Relaxed structures: P-3m1 SrZn2As2(0001) on Fm-3m Rb2TeCl6(111)

3 cells of SrZn2As2(0001) on 1 of Rb2TeCl6(111), with [01-10] along [10-1]; the film is strained by −1.5% and −1.5% in the plane and +1.0% along its normal. The learned potential PET-MAD placed the film on the substrate, for up to three pairs of terminations. DFT then relaxed up to 6 Å on each side of the interface, with the rest of the substrate held and the rest of the film rigid, and the same atoms of each slab alone.

The interface (24 As, 24 Cl, 8 Rb, 12 Sr, 4 Te and 24 Zn atoms), relaxed in r2SCAN+rVV10:
96
Lattice="7.1728 0 0 -3.5864 6.2118 0 0 0 64" pbc="T T F"
Cl 1.83 1.064 6.885
Cl 5.35 1.055 6.89
Cl 3.591 4.108 6.875
Rb 0.004 4.142 7.155
Te 0.007 0.001 8.294
Cl 0.004 2.054 9.826
Cl -1.8 5.184 9.826
Cl 1.812 5.183 9.824
Rb 3.587 2.071 9.869
Rb 0 0 12.769
Cl -1.79 3.108 12.767
Cl 1.79 3.108 12.767
Cl 0 6.208 12.767
Te 3.586 2.071 14.233
Cl 1.79 1.033 15.7
Cl 5.383 1.033 15.7
Rb 0 4.141 15.697
Cl 3.586 4.145 15.7
Cl 0 2.067 18.623
Rb 3.586 2.071 18.626
Cl -1.796 5.178 18.623
Cl 1.796 5.178 18.623
Te 0 4.141 20.09
Rb 0 0 21.554
Cl 3.586 0.004 21.557
Cl 1.796 3.104 21.557
Cl 5.376 3.104 21.557
Rb -0.005 4.131 24.45
Cl 1.836 0.869 24.472
Cl 5.484 1.145 24.471
Cl 3.42 4.165 24.47
Te 3.58 6.199 26.016
Rb 3.58 2.058 27.044
Cl 0.217 2.106 27.434
Cl -1.868 4.944 27.429
Cl 1.629 5.329 27.427
Zn 1.144 2.034 30.178
Zn -2.394 4.16 30.181
Zn 1.216 6.162 30.179
As 3.575 2.049 30.51
As -0.011 4.119 30.659
As 3.575 6.19 30.747
Sr 5.956 2.052 32.721
Sr 2.381 4.109 32.721
Sr -1.199 6.197 32.721
As 1.182 2.048 34.705
As 4.771 4.121 34.704
As 1.185 6.189 34.705
Zn 3.575 2.049 35.432
Zn -0.012 4.119 35.432
Zn 3.575 6.19 35.432
Zn 1.187 2.046 37.299
Zn 4.774 4.116 37.299
Zn 1.187 6.187 37.299
As 3.578 2.047 38.036
As -0.009 4.118 38.036
As 3.578 6.188 38.036
Sr 5.968 2.047 40.025
Sr 2.382 4.118 40.025
Sr -1.204 6.188 40.025
As 1.185 2.049 42.014
As 4.772 4.119 42.014
As 1.185 6.19 42.014
Zn 3.575 2.049 42.748
Zn -0.012 4.119 42.748
Zn 3.575 6.19 42.748
Zn 1.187 2.046 44.616
Zn 4.774 4.116 44.616
Zn 1.187 6.187 44.616
As 3.578 2.047 45.352
As -0.009 4.118 45.352
As 3.578 6.188 45.352
Sr 5.968 2.047 47.341
Sr 2.382 4.118 47.341
Sr -1.204 6.188 47.341
As 1.185 2.049 49.33
As 4.772 4.119 49.33
As 1.185 6.19 49.33
Zn 3.575 2.049 50.065
Zn -0.012 4.119 50.065
Zn 3.575 6.19 50.065
Zn 1.187 2.046 51.932
Zn 4.774 4.116 51.932
Zn 1.187 6.187 51.932
As 3.578 2.047 52.669
As -0.009 4.118 52.669
As 3.578 6.188 52.669
Sr 5.969 2.05 54.657
Sr 2.382 4.121 54.657
Sr -1.204 6.191 54.657
As 1.183 2.046 56.781
As 4.769 4.117 56.781
As 1.183 6.187 56.781
Zn 3.574 2.048 57.146
Zn -0.012 4.118 57.146
Zn 3.574 6.189 57.146

The strained slab of P-3m1 SrZn2As2(0001) alone (24 As, 12 Sr and 24 Zn atoms), relaxed in r2SCAN+rVV10:
60
Lattice="7.1728 0 0 -3.5864 6.2118 0 0 0 40.32" pbc="T T F"
Zn 1.183 2.045 6.697
Zn 4.767 4.118 6.696
Zn 1.18 6.186 6.697
As 3.572 2.045 7.07
As -0.013 4.115 7.062
As 3.571 6.19 7.064
Sr 5.963 2.047 9.188
Sr 2.378 4.117 9.192
Sr -1.21 6.187 9.191
As 1.182 2.047 11.178
As 4.77 4.118 11.179
As 1.184 6.189 11.178
Zn 3.574 2.048 11.91
Zn -0.013 4.119 11.91
Zn 3.574 6.189 11.91
Zn 1.186 2.045 13.777
Zn 4.772 4.116 13.777
Zn 1.186 6.186 13.777
As 3.577 2.046 14.514
As -0.01 4.117 14.514
As 3.577 6.188 14.514
Sr 5.967 2.046 16.503
Sr 2.381 4.117 16.503
Sr -1.206 6.188 16.503
As 1.184 2.048 18.491
As 4.771 4.119 18.491
As 1.184 6.189 18.491
Zn 3.574 2.048 19.226
Zn -0.013 4.119 19.226
Zn 3.574 6.189 19.226
Zn 1.186 2.045 21.093
Zn 4.772 4.116 21.093
Zn 1.186 6.186 21.093
As 3.577 2.046 21.83
As -0.01 4.117 21.83
As 3.577 6.188 21.83
Sr 5.967 2.046 23.819
Sr 2.381 4.117 23.819
Sr -1.206 6.188 23.819
As 1.184 2.048 25.808
As 4.771 4.119 25.808
As 1.184 6.189 25.808
Zn 3.574 2.048 26.543
Zn -0.013 4.119 26.543
Zn 3.574 6.189 26.543
Zn 1.186 2.045 28.41
Zn 4.772 4.116 28.41
Zn 1.186 6.186 28.41
As 3.577 2.046 29.147
As -0.01 4.117 29.147
As 3.577 6.188 29.147
Sr 5.967 2.05 31.134
Sr 2.381 4.12 31.134
Sr -1.205 6.191 31.134
As 1.182 2.045 33.259
As 4.768 4.116 33.259
As 1.182 6.187 33.259
Zn 3.573 2.047 33.624
Zn -0.013 4.118 33.624
Zn 3.573 6.188 33.624
